Relaxed structures: Fd-3m LaPt2(100) on F-43m CdS(100)

5 cells of LaPt2(100) on 8 of CdS(100), with [031] along [001]; the film is strained by −5.0% and −5.0% in the plane and +6.4% along its normal. The learned potential PET-MAD placed the film on the substrate, for up to three pairs of terminations. DFT then relaxed up to 6 Å on each side of the interface, with the rest of the substrate held and the rest of the film rigid, and the same atoms of each slab alone.

The interface (64 Cd, 30 La, 60 Pt and 64 S atoms), relaxed in r2SCAN+rVV10:
218
Lattice="8.2902 8.2902 0 -8.2902 8.2902 0 0 0 48" pbc="T T F"
Cd 0.002 8.282 6.654
Cd -4.143 12.427 6.654
Cd 4.147 12.427 6.654
Cd 0.002 16.572 6.654
S -1.817 4.143 6.855
S 1.823 4.144 6.858
S -5.963 8.288 6.855
S -2.323 8.289 6.858
S 2.328 8.288 6.855
S 5.968 8.289 6.858
S -1.817 12.433 6.855
S 1.823 12.434 6.858
Cd -2.072 2.071 8.348
Cd -6.217 6.216 8.348
Cd -2.072 6.214 8.345
Cd 2.074 6.216 8.348
Cd -6.217 10.359 8.345
Cd -2.072 10.361 8.348
Cd 2.073 10.359 8.345
Cd -2.072 14.504 8.345
S 0.001 2.061 9.83
S -4.144 6.206 9.83
S 0 6.23 9.83
S 4.146 6.206 9.83
S -4.145 10.375 9.83
S 0.001 10.351 9.83
S 4.145 10.375 9.83
S 0 14.52 9.83
Cd 0 0 11.28
Cd -4.145 4.145 11.28
Cd 0 4.145 11.28
Cd 4.145 4.145 11.28
Cd -4.145 8.29 11.28
Cd 0 8.29 11.28
Cd 4.145 8.29 11.28
Cd 0 12.435 11.28
S -2.072 4.145 12.745
S 2.072 4.145 12.745
S -6.218 8.29 12.745
S -2.072 8.29 12.745
S 2.072 8.29 12.745
S 6.218 8.29 12.745
S -2.073 12.435 12.745
S 2.073 12.435 12.745
Cd -2.072 2.072 14.211
Cd 2.072 2.072 14.211
Cd -6.218 6.218 14.211
Cd -2.072 6.218 14.211
Cd 2.073 6.218 14.211
Cd 6.218 6.218 14.211
Cd -2.072 10.363 14.211
Cd 2.072 10.363 14.211
S 0 2.072 15.676
S -4.145 6.218 15.676
S 0 6.218 15.676
S 4.145 6.218 15.676
S -4.145 10.363 15.676
S 0 10.363 15.676
S 4.145 10.363 15.676
S 0 14.508 15.676
Cd 0 0 17.142
Cd -4.145 4.145 17.142
Cd 0 4.145 17.142
Cd 4.145 4.145 17.142
Cd -4.145 8.29 17.142
Cd 0 8.29 17.142
Cd 4.145 8.29 17.142
Cd 0 12.435 17.142
S -2.072 4.145 18.608
S 2.072 4.145 18.608
S -6.218 8.29 18.608
S -2.072 8.29 18.608
S 2.072 8.29 18.608
S 6.218 8.29 18.608
S -2.073 12.435 18.608
S 2.073 12.435 18.608
Cd -2.072 2.072 20.073
Cd 2.072 2.072 20.073
Cd -6.218 6.218 20.073
Cd -2.072 6.218 20.073
Cd 2.073 6.218 20.073
Cd 6.218 6.218 20.073
Cd -2.072 10.363 20.073
Cd 2.072 10.363 20.073
S 0 2.072 21.538
S -4.145 6.218 21.538
S 0 6.218 21.538
S 4.145 6.218 21.538
S -4.145 10.363 21.538
S 0 10.363 21.538
S 4.145 10.363 21.538
S 0 14.508 21.538
Cd 0 0 23.004
Cd -4.145 4.145 23.004
Cd 0 4.145 23.004
Cd 4.145 4.145 23.004
Cd -4.145 8.29 23.004
Cd 0 8.29 23.004
Cd 4.145 8.29 23.004
Cd 0 12.435 23.004
S -2.059 8.344 24.429
S 6.225 8.543 24.44
S -2.072 12.608 24.377
S 2.055 4.15 24.465
S -2.069 4.399 24.533
S -6.225 7.963 24.487
S 2.057 8.246 24.478
S 2.067 12.271 24.497
Cd -6.273 10.182 25.585
Cd 6.043 6.435 25.744
Cd -1.99 10.52 25.72
Cd 1.892 6.238 25.942
Cd -2.02 2.355 25.966
Cd 2.037 10.248 26.065
Cd 1.805 14.189 26.057
Cd -2.223 6.514 26.258
S -4.185 10.333 27.061
S 4.125 6.033 27.329
S 0.256 2.195 27.425
S 4.211 9.931 27.426
S -0.109 10.36 27.442
S -0.386 14.577 27.421
S 0.654 6.152 28.153
S -5.482 5.528 28.413
La 2.555 3.936 28.599
Cd -2.779 6.183 28.854
Cd 2.757 7.906 28.876
La -6.924 8.176 28.851
Cd 6.546 9.584 28.995
Cd 0.282 12.441 28.976
La -2.433 9.568 29.096
La 5.848 6.124 29.664
La 3.69 11.353 29.837
Pt -4.838 9.504 30.639
La 0.079 6.634 30.987
Pt 7.696 8.231 31.053
Pt -4.336 12.182 31.075
Pt -2.57 4.957 31.242
Pt 3.194 6.495 31.164
Pt -2.732 7.734 31.215
Pt -1.692 2.488 31.337
Pt 2.04 9.012 31.253
Pt 0.068 13.975 31.277
La -5.269 6.122 31.408
Pt 1.224 11.566 31.354
La 1.281 2.161 31.989
La 4.837 8.679 32.188
La -1.705 11.74 32.156
Pt 1.926 4.928 33.068
Pt -0.586 4.264 33.158
Pt -7.253 7.578 33.211
Pt -4.733 8.359 33.246
Pt 4.5 5.535 33.319
Pt 0.322 9.75 33.252
Pt 2.792 10.724 33.346
Pt -1.435 14.961 33.316
Pt -3.084 3.389 33.445
Pt -2.188 9.116 33.373
La -2.568 6.25 34.045
La 2.185 7.718 34.091
La 0.852 12.878 34.138
La -4.312 11.111 34.241
La -1.02 1.253 34.291
Pt 1.11 3.28 35.226
Pt -5.509 6.592 35.245
Pt 0.281 5.771 35.307
Pt 5.153 7.395 35.304
Pt -6.398 9.068 35.341
Pt -1.307 10.8 35.3
Pt -0.569 8.275 35.405
Pt 4.397 9.884 35.351
Pt 3.587 12.388 35.418
Pt -2.147 13.252 35.375
La -1.801 3.699 36.368
La 3.173 5.357 36.368
La -3.459 8.673 36.368
La 1.515 10.331 36.368
La -0.143 15.305 36.368
Pt 0.276 1.623 37.356
Pt -3.874 5.766 37.356
Pt -1.382 6.597 37.356
Pt 1.1 7.424 37.356
Pt 3.592 8.255 37.356
Pt 6.074 9.082 37.356
Pt -5.532 10.74 37.356
Pt -3.04 11.571 37.356
Pt -0.558 12.398 37.356
Pt 1.934 13.229 37.356
La 0.688 4.524 38.585
La 5.662 6.182 38.585
La -5.944 7.84 38.585
La -0.97 9.498 38.585
La 4.004 11.156 38.585
Pt -1.383 2.442 39.369
Pt 3.591 4.1 39.369
Pt -2.224 4.956 39.378
Pt 2.75 6.614 39.378
Pt -3.042 7.416 39.369
Pt 7.724 8.272 39.378
Pt 1.933 9.074 39.369
Pt -3.882 9.93 39.378
Pt 1.092 11.588 39.378
Pt 0.275 14.048 39.369
La 1.523 2.032 41.211
La -5.109 5.348 41.211
La -0.135 7.006 41.211
La 4.839 8.664 41.211
La -1.793 11.98 41.211
Pt -3.052 3.273 41.363
Pt -0.529 4.117 41.354
Pt 1.923 4.931 41.363
Pt 4.445 5.776 41.354
Pt -7.161 7.434 41.354
Pt -4.71 8.247 41.363
Pt -2.187 9.092 41.354
Pt 0.264 9.905 41.363
Pt 2.787 10.75 41.354
Pt -1.393 14.879 41.363

The strained slab of Fd-3m LaPt2(100) alone (30 La and 60 Pt atoms), relaxed in r2SCAN+rVV10:
90
Lattice="8.2902 8.2902 0 -8.2902 8.2902 0 0 0 25.6" pbc="T T F"
La -0.851 1.399 6.49
Pt -6.355 10.089 7.06
La 1.008 4.73 7.714
La 5.335 6.018 7.755
La -6.363 7.115 7.917
La -3.699 9.697 7.998
La 4.087 12.228 8.52
Pt -1.556 5.39 8.835
Pt -3.631 7.022 8.824
La -0.351 8 8.787
Pt 7.395 8.17 8.794
Pt -0.229 13.906 8.837
Pt -1.407 2.679 8.867
Pt 2.671 6.634 8.928
Pt 2.214 9.251 8.943
Pt 3.743 3.98 8.978
Pt 1.318 11.796 9.01
La 1.39 2.017 9.832
La 4.818 8.802 9.871
La -1.639 11.886 10.034
Pt -7.209 7.576 10.814
Pt -2.195 9.137 10.805
Pt 4.493 5.784 10.931
Pt -4.765 8.401 10.859
Pt -0.484 4.155 11.009
Pt 1.984 4.865 10.968
Pt 0.345 9.89 11.038
Pt -2.99 3.319 11.111
Pt 2.814 10.796 11.096
Pt -1.372 14.98 11.149
La -2.649 6.257 11.605
La 1.103 13.061 11.66
La 2.139 7.737 11.79
La -1.002 1.24 12.039
La -4.283 11.168 11.967
Pt 5.125 7.428 13.032
Pt -6.367 9.133 13.001
Pt -1.341 10.792 13.025
Pt 1.113 3.32 13.065
Pt 0.256 5.798 13.057
Pt -5.481 6.684 13.064
Pt -0.659 8.26 13.054
Pt 4.37 9.916 13.089
Pt 3.663 12.46 13.111
Pt -2.194 13.257 13.067
La -1.805 3.725 14.084
La 3.169 5.383 14.084
La -3.463 8.699 14.084
La 1.511 10.357 14.084
La -0.147 15.331 14.084
Pt 0.272 1.649 15.073
Pt -3.878 5.792 15.073
Pt -1.386 6.623 15.073
Pt 1.096 7.45 15.073
Pt 3.588 8.281 15.073
Pt 6.07 9.108 15.073
Pt -5.536 10.766 15.073
Pt -3.044 11.597 15.073
Pt -0.562 12.424 15.073
Pt 1.93 13.255 15.073
La 0.685 4.55 16.301
La 5.659 6.208 16.301
La -5.947 7.866 16.301
La -0.973 9.524 16.301
La 4.001 11.182 16.301
Pt -1.387 2.468 17.085
Pt 3.587 4.126 17.085
Pt -2.227 4.981 17.095
Pt 2.747 6.64 17.095
Pt -3.045 7.442 17.085
Pt 7.721 8.298 17.095
Pt 1.929 9.1 17.085
Pt -3.885 9.956 17.095
Pt 1.089 11.614 17.095
Pt 0.271 14.074 17.085
La 1.52 2.058 18.928
La -5.112 5.374 18.928
La -0.138 7.032 18.928
La 4.836 8.69 18.928
La -1.796 12.006 18.928
Pt -3.055 3.299 19.08
Pt -0.532 4.143 19.071
Pt 1.919 4.957 19.08
Pt 4.442 5.801 19.071
Pt -7.164 7.46 19.071
Pt -4.713 8.273 19.08
Pt -2.19 9.117 19.071
Pt 0.261 9.931 19.08
Pt 2.784 10.775 19.071
Pt -1.397 14.905 19.08

The interface (64 Cd, 30 La, 60 Pt and 64 S atoms), relaxed in r2SCAN+rVV10:
218
Lattice="8.2902 8.2902 0 -8.2902 8.2902 0 0 0 48" pbc="T T F"
Cd 0.002 8.282 6.666
Cd -4.143 12.427 6.666
Cd 4.147 12.427 6.666
Cd 0.002 16.572 6.666
S -1.817 4.143 6.867
S 1.823 4.144 6.87
S -5.963 8.288 6.867
S -2.323 8.289 6.87
S 2.328 8.288 6.867
S 5.968 8.289 6.87
S -1.817 12.433 6.867
S 1.823 12.434 6.87
Cd -2.072 2.071 8.36
Cd -6.217 6.216 8.36
Cd -2.072 6.214 8.357
Cd 2.074 6.216 8.36
Cd -6.217 10.359 8.357
Cd -2.072 10.361 8.36
Cd 2.073 10.359 8.357
Cd -2.072 14.504 8.357
S 0.001 2.061 9.842
S -4.144 6.206 9.842
S 0 6.23 9.842
S 4.146 6.206 9.842
S -4.145 10.375 9.842
S 0.001 10.351 9.842
S 4.145 10.375 9.842
S 0 14.52 9.842
Cd 0 0 11.292
Cd -4.145 4.145 11.292
Cd 0 4.145 11.292
Cd 4.145 4.145 11.292
Cd -4.145 8.29 11.292
Cd 0 8.29 11.292
Cd 4.145 8.29 11.292
Cd 0 12.435 11.292
S -2.072 4.145 12.757
S 2.072 4.145 12.757
S -6.218 8.29 12.757
S -2.072 8.29 12.757
S 2.072 8.29 12.757
S 6.218 8.29 12.757
S -2.073 12.435 12.757
S 2.073 12.435 12.757
Cd -2.072 2.072 14.223
Cd 2.072 2.072 14.223
Cd -6.218 6.218 14.223
Cd -2.072 6.218 14.223
Cd 2.073 6.218 14.223
Cd 6.218 6.218 14.223
Cd -2.072 10.363 14.223
Cd 2.072 10.363 14.223
S 0 2.072 15.688
S -4.145 6.218 15.688
S 0 6.218 15.688
S 4.145 6.218 15.688
S -4.145 10.363 15.688
S 0 10.363 15.688
S 4.145 10.363 15.688
S 0 14.508 15.688
Cd 0 0 17.154
Cd -4.145 4.145 17.154
Cd 0 4.145 17.154
Cd 4.145 4.145 17.154
Cd -4.145 8.29 17.154
Cd 0 8.29 17.154
Cd 4.145 8.29 17.154
Cd 0 12.435 17.154
S -2.072 4.145 18.619
S 2.072 4.145 18.619
S -6.218 8.29 18.619
S -2.072 8.29 18.619
S 2.072 8.29 18.619
S 6.218 8.29 18.619
S -2.073 12.435 18.619
S 2.073 12.435 18.619
Cd -2.072 2.072 20.085
Cd 2.072 2.072 20.085
Cd -6.218 6.218 20.085
Cd -2.072 6.218 20.085
Cd 2.073 6.218 20.085
Cd 6.218 6.218 20.085
Cd -2.072 10.363 20.085
Cd 2.072 10.363 20.085
S 0 2.072 21.55
S -4.145 6.218 21.55
S 0 6.218 21.55
S 4.145 6.218 21.55
S -4.145 10.363 21.55
S 0 10.363 21.55
S 4.145 10.363 21.55
S 0 14.508 21.55
Cd 0 0 23.016
Cd -4.145 4.145 23.016
Cd 0 4.145 23.016
Cd 4.145 4.145 23.016
Cd -4.145 8.29 23.016
Cd 0 8.29 23.016
Cd 4.145 8.29 23.016
Cd 0 12.435 23.016
S -6.21 7.952 24.394
S 6.232 8.286 24.375
S 2.031 4.064 24.48
S -2.064 4.328 24.483
S -2.091 8.37 24.542
S 2.084 12.153 24.53
S -2.064 12.535 24.451
S 2.081 8.33 24.566
Cd -6.505 9.988 25.716
Cd 6.134 10.4 25.661
Cd 2.182 14.182 25.941
Cd -1.637 14.568 25.851
Cd 2.167 6.251 26.026
Cd -2.276 6.365 26.039
Cd -2.153 10.488 25.987
Cd 2.042 10.21 26.469
S -4.492 10.61 27.063
S -0.255 1.893 27.338
Cd 1.009 4.024 27.37
S 4.775 6.622 27.508
S 4.458 10.395 27.511
S -0.214 11.034 27.467
S 0.315 15.128 27.466
S -4.233 5.707 27.666
S -1.086 6.507 28.328
Cd 2.35 7.678 28.471
La -2.192 3.873 28.985
La 3.886 4.473 29.012
Cd -3.695 9.488 29.184
Cd -1.205 14.104 29.232
Pt -0.162 0.185 29.325
Pt 1.025 5.555 29.438
La -0.259 9.046 29.471
Pt 2.72 10.139 29.529
Pt -3.203 6.833 29.571
Pt -1.836 11.509 29.614
La 5.185 8.491 29.706
La -6.239 6.243 29.777
Pt -1.132 1.837 31.276
Pt 3.058 6.195 31.304
Pt 4.714 11.067 31.427
Pt 2.272 12.021 31.412
Pt -2.769 13.601 31.427
Pt -4.53 8.307 31.453
Pt -6.965 9.204 31.479
Pt -0.234 12.765 31.518
Pt -1.925 7.742 31.649
Pt 0.548 6.903 31.654
La 1.004 3.873 31.774
La 2.487 9.005 32.161
La -2.503 10.592 32.209
La -3.798 5.538 32.301
La -0.666 15.559 32.312
Pt -1.729 3.582 33.34
Pt 4.673 6.979 33.385
Pt -5.254 10.254 33.361
Pt 3.882 4.444 33.516
Pt -0.275 8.629 33.534
Pt 5.538 9.438 33.55
Pt 1.464 13.571 33.46
Pt -6.003 7.742 33.64
Pt 0.563 11.1 33.556
Pt -1.04 6.101 33.661
La 0.189 1.549 34.41
La 1.839 6.415 34.413
La -3.18 8.147 34.497
La 3.483 11.415 34.468
La -1.516 13.087 34.46
Pt 2.221 3.526 35.547
Pt -0.267 4.355 35.536
Pt -2.753 5.184 35.547
Pt -5.241 6.013 35.536
Pt 6.365 7.671 35.536
Pt 3.879 8.5 35.547
Pt 1.391 9.329 35.536
Pt -1.095 10.158 35.547
Pt -3.583 10.987 35.536
Pt 0.563 15.132 35.547
La 4.299 5.619 36.597
La -0.675 7.277 36.597
La -5.649 8.935 36.597
La 5.957 10.593 36.597
La 0.983 12.251 36.597
Pt -0.252 0.258 37.559
Pt 0.574 2.752 37.626
Pt -4.4 4.411 37.626
Pt 1.406 5.232 37.559
Pt -3.568 6.89 37.559
Pt 2.232 7.727 37.626
Pt -2.742 9.385 37.626
Pt 3.064 10.206 37.559
Pt -1.91 11.864 37.559
Pt -1.084 14.359 37.626
La -1.511 4.774 38.734
La 5.121 8.09 38.734
La 0.147 9.748 38.734
La -4.827 11.406 38.734
La 1.805 14.722 38.734
Pt -1.081 1.916 39.647
Pt 3.069 6.066 39.639
Pt 0.577 6.89 39.647
Pt -1.905 7.724 39.639
Pt -4.397 8.548 39.647
Pt -6.88 9.382 39.639
Pt 4.727 11.04 39.639
Pt 2.235 11.864 39.647
Pt -0.247 12.698 39.639
Pt -2.739 13.522 39.647
La 0.872 3.631 41.146
La -4.102 5.289 41.146
La 2.53 8.605 41.146
La -2.444 10.263 41.146
La -0.786 15.237 41.146
Pt 3.784 4.097 41.367
Pt -1.19 5.755 41.367
Pt -6.164 7.413 41.367
Pt 5.442 9.072 41.367
Pt 0.468 10.73 41.367

The strained slab of Fd-3m LaPt2(100) alone (30 La and 60 Pt atoms), relaxed in r2SCAN+rVV10:
90
Lattice="8.2902 8.2902 0 -8.2902 8.2902 0 0 0 25.6" pbc="T T F"
Pt 1.305 4.895 7.047
Pt -3.672 6.551 7.048
Pt 7.923 8.215 7.048
Pt 2.947 9.874 7.045
Pt -2.007 11.524 7.047
La -1.592 4.497 7.244
La 5.032 7.82 7.246
La 0.056 9.457 7.228
La -4.907 11.132 7.247
La 1.722 14.454 7.259
Pt -1.065 1.922 8.741
Pt 3.071 6.069 8.739
Pt 0.594 6.893 8.739
Pt -1.905 7.726 8.737
Pt -4.381 8.552 8.738
Pt -6.88 9.383 8.736
Pt 4.726 11.039 8.735
Pt 2.253 11.871 8.743
Pt -0.245 12.703 8.737
Pt -2.721 13.526 8.737
La 0.978 3.917 9.683
La -3.994 5.575 9.684
La 2.628 8.893 9.68
La -2.336 10.549 9.682
La -0.686 15.527 9.684
Pt -1.906 3.56 10.744
Pt 4.726 6.877 10.745
Pt -0.25 8.534 10.744
Pt -5.222 10.192 10.744
Pt 1.409 13.509 10.746
Pt 3.897 4.384 10.811
Pt -1.077 6.042 10.812
Pt -6.052 7.699 10.808
Pt 5.552 9.36 10.813
Pt 0.58 11.017 10.812
La 0.158 1.451 11.8
La 1.817 6.425 11.8
La -3.158 8.083 11.8
La 3.475 11.399 11.8
La -1.501 13.057 11.8
Pt 2.227 3.507 12.836
Pt -0.261 4.336 12.825
Pt -2.747 5.166 12.836
Pt -5.235 5.994 12.825
Pt 6.371 7.652 12.825
Pt 3.885 8.482 12.836
Pt 1.397 9.31 12.825
Pt -1.089 10.14 12.836
Pt -3.577 10.969 12.825
Pt 0.569 15.114 12.836
La 4.304 5.6 13.886
La -0.67 7.258 13.886
La -5.644 8.916 13.886
La 5.963 10.575 13.886
La 0.988 12.233 13.886
Pt 1.412 5.213 14.848
Pt -3.562 6.871 14.848
Pt 8.044 8.529 14.848
Pt 3.07 10.187 14.848
Pt -1.904 11.845 14.848
Pt 0.58 2.734 14.915
Pt 2.238 7.708 14.915
Pt -2.736 9.366 14.915
Pt 3.896 12.682 14.915
Pt -1.078 14.34 14.915
La -1.505 4.755 16.023
La 5.127 8.071 16.023
La 0.153 9.729 16.023
La -4.822 11.387 16.023
La 1.811 14.704 16.023
Pt -1.075 1.897 16.936
Pt 3.074 6.048 16.928
Pt 0.583 6.871 16.936
Pt -1.9 7.706 16.928
Pt -4.391 8.529 16.936
Pt -6.874 9.364 16.928
Pt 4.732 11.022 16.928
Pt 2.241 11.845 16.936
Pt -0.242 12.68 16.928
Pt -2.733 13.503 16.936
La 0.878 3.612 18.435
La -4.096 5.27 18.435
La 2.536 8.586 18.435
La -2.438 10.244 18.435
La -0.78 15.219 18.435
Pt 3.789 4.079 18.656
Pt -1.185 5.737 18.656
Pt -6.159 7.395 18.656
Pt 5.447 9.053 18.656
Pt 0.473 10.711 18.656

The interface (64 Cd, 30 La, 60 Pt and 64 S atoms), relaxed in r2SCAN+rVV10:
218
Lattice="8.2902 8.2902 0 -8.2902 8.2902 0 0 0 50.4" pbc="T T F"
S 1.972 4.136 7.034
S -2.173 8.281 7.034
S 6.117 8.281 7.034
S 1.972 12.426 7.034
Cd 2.097 2.537 8.792
Cd 2.101 5.748 8.78
Cd -2.048 6.682 8.792
Cd 6.242 6.682 8.792
Cd -2.044 9.894 8.78
Cd 6.246 9.894 8.78
Cd 2.097 10.827 8.792
Cd 2.101 14.039 8.78
S 0.008 2.068 10.195
S -4.137 6.213 10.195
S 0.016 6.221 10.192
S 4.154 6.213 10.195
S -4.129 10.366 10.192
S 0.008 10.358 10.195
S 4.161 10.366 10.192
S 0.016 14.511 10.192
Cd -4.126 4.144 11.669
Cd -0.021 4.146 11.663
Cd -8.271 8.289 11.669
Cd -4.167 8.291 11.663
Cd 0.019 8.289 11.669
Cd 4.124 8.291 11.663
Cd -4.126 12.434 11.669
Cd -0.021 12.436 11.663
S -2.072 4.145 13.122
S 2.072 4.145 13.122
S -6.218 8.29 13.122
S -2.072 8.29 13.122
S 2.072 8.29 13.122
S 6.218 8.29 13.122
S -2.073 12.435 13.122
S 2.073 12.435 13.122
Cd -2.072 2.072 14.587
Cd 2.072 2.072 14.587
Cd -6.218 6.218 14.587
Cd -2.072 6.218 14.587
Cd 2.073 6.218 14.587
Cd 6.218 6.218 14.587
Cd -2.072 10.363 14.587
Cd 2.072 10.363 14.587
S 0 2.072 16.053
S -4.145 6.218 16.053
S 0 6.218 16.053
S 4.145 6.218 16.053
S -4.145 10.363 16.053
S 0 10.363 16.053
S 4.145 10.363 16.053
S 0 14.508 16.053
Cd 0 0 17.518
Cd -4.145 4.145 17.518
Cd 0 4.145 17.518
Cd 4.145 4.145 17.518
Cd -4.145 8.29 17.518
Cd 0 8.29 17.518
Cd 4.145 8.29 17.518
Cd 0 12.435 17.518
S -2.072 4.145 18.984
S 2.072 4.145 18.984
S -6.218 8.29 18.984
S -2.072 8.29 18.984
S 2.072 8.29 18.984
S 6.218 8.29 18.984
S -2.073 12.435 18.984
S 2.073 12.435 18.984
Cd -2.072 2.072 20.449
Cd 2.072 2.072 20.449
Cd -6.218 6.218 20.449
Cd -2.072 6.218 20.449
Cd 2.073 6.218 20.449
Cd 6.218 6.218 20.449
Cd -2.072 10.363 20.449
Cd 2.072 10.363 20.449
S 0 2.072 21.915
S -4.145 6.218 21.915
S 0 6.218 21.915
S 4.145 6.218 21.915
S -4.145 10.363 21.915
S 0 10.363 21.915
S 4.145 10.363 21.915
S 0 14.508 21.915
Cd 0 0 23.38
Cd -4.145 4.145 23.38
Cd 0 4.145 23.38
Cd 4.145 4.145 23.38
Cd -4.145 8.29 23.38
Cd 0 8.29 23.38
Cd 4.145 8.29 23.38
Cd 0 12.435 23.38
S -2.072 4.145 24.846
S 2.072 4.145 24.846
S -6.218 8.29 24.846
S -2.072 8.29 24.846
S 2.072 8.29 24.846
S 6.218 8.29 24.846
S -2.073 12.435 24.846
S 2.073 12.435 24.846
Cd -6.125 10.357 26.233
Cd -6.226 6.242 26.303
Cd -1.941 6.173 26.337
Cd 2.162 6.209 26.321
Cd 2.117 10.347 26.309
Cd -2.227 10.377 26.27
Cd 5.955 10.37 26.326
Cd -2.025 14.529 26.317
S -0.019 2.516 27.391
S -0.092 10.093 27.546
S -4.144 6.033 27.67
S 4.236 6.283 27.804
S 0.117 6.402 27.877
S -4.231 10.251 27.901
S 0.036 14.731 27.872
S 4.049 10.028 27.959
Cd -0.169 0.579 28.84
Cd -3.258 8.017 28.925
Cd -3.686 12.484 29.119
Cd 0.258 4.283 29.232
Cd 2.647 8.067 29.364
Cd 0.728 11.472 29.403
Cd 3.292 12.527 29.492
Cd -0.318 8.439 29.63
S -2.43 4.016 29.823
S 2.468 4.135 30.602
S -1.559 12.126 30.551
La -0.001 14.605 30.734
La 5.194 9.592 30.832
S -5.484 6.629 31.015
La -5.472 9.555 30.981
Pt 3.761 6.27 31.171
Pt -2.427 8.931 31.298
Pt 2.39 10.496 31.33
Pt -0.262 0.985 31.474
Pt -1.028 3.696 31.653
La -2.738 6.147 31.745
Pt -2.299 13.389 32.457
La 1.619 7.645 32.562
La 0.096 11.245 32.874
Pt -2.707 10.573 33.345
Pt 2.068 14.484 33.267
La 3.073 4.328 33.44
Pt 3.074 12.105 33.428
Pt -6.835 8.813 33.542
Pt 3.724 9.567 33.462
Pt 0.468 2.932 33.551
Pt -0.306 5.505 33.56
Pt 4.604 7.072 33.56
Pt -1.131 8.211 33.561
La -0.845 15.331 34.103
La -2.454 3.311 34.25
La -4.123 8.335 34.359
Pt -1.329 12.361 35.184
Pt 1.141 13.15 35.413
Pt -4.55 5.469 35.497
Pt -2.069 6.364 35.541
Pt 0.453 7.209 35.523
Pt 5.39 8.88 35.527
Pt -0.36 1.39 35.648
Pt 2.15 2.2 35.555
Pt 2.93 7.909 35.559
Pt -3.673 11.339 35.707
La -1.426 9.408 36.224
La 3.029 10.851 36.184
La 0.139 4.362 36.332
La 4.919 5.899 36.377
La -6.647 7.559 36.485
Pt -2.105 2.205 37.555
Pt 2.869 3.863 37.555
Pt -2.934 4.693 37.566
Pt 2.04 6.351 37.566
Pt -3.763 7.179 37.555
Pt 7.014 8.009 37.566
Pt 1.211 8.837 37.555
Pt -4.592 9.667 37.566
Pt 0.382 11.325 37.566
Pt -0.447 13.811 37.555
La 0.817 1.796 38.616
La -0.841 6.77 38.616
La 4.133 8.428 38.616
La -2.499 11.744 38.616
La 2.475 13.402 38.616
Pt -1.229 3.878 39.577
Pt 1.266 4.704 39.644
Pt 3.746 5.536 39.577
Pt 6.241 6.362 39.644
Pt -5.366 8.02 39.644
Pt -2.887 8.852 39.577
Pt -0.392 9.678 39.644
Pt 2.087 10.51 39.577
Pt 4.582 11.336 39.644
Pt 0.429 15.484 39.577
La -3.344 5.934 40.753
La 1.63 7.592 40.753
La 6.604 9.25 40.753
La -5.002 10.909 40.753
La -0.028 12.566 40.753
Pt 0.43 3.048 41.666
Pt -0.394 5.54 41.658
Pt -6.202 6.364 41.666
Pt 4.58 7.198 41.658
Pt -1.228 8.022 41.666
Pt -7.026 8.856 41.658
Pt 3.746 9.681 41.666
Pt -2.052 10.514 41.658
Pt 2.922 12.172 41.658
Pt -2.887 12.996 41.666
La -2.829 3.343 43.165
La 2.145 5.001 43.165
La -4.487 8.318 43.165
La 0.487 9.976 43.165
La -1.171 14.95 43.165
Pt -0.705 1.281 43.386
Pt -2.363 6.255 43.386
Pt 2.611 7.913 43.386
Pt -4.021 11.229 43.386
Pt 0.953 12.887 43.386
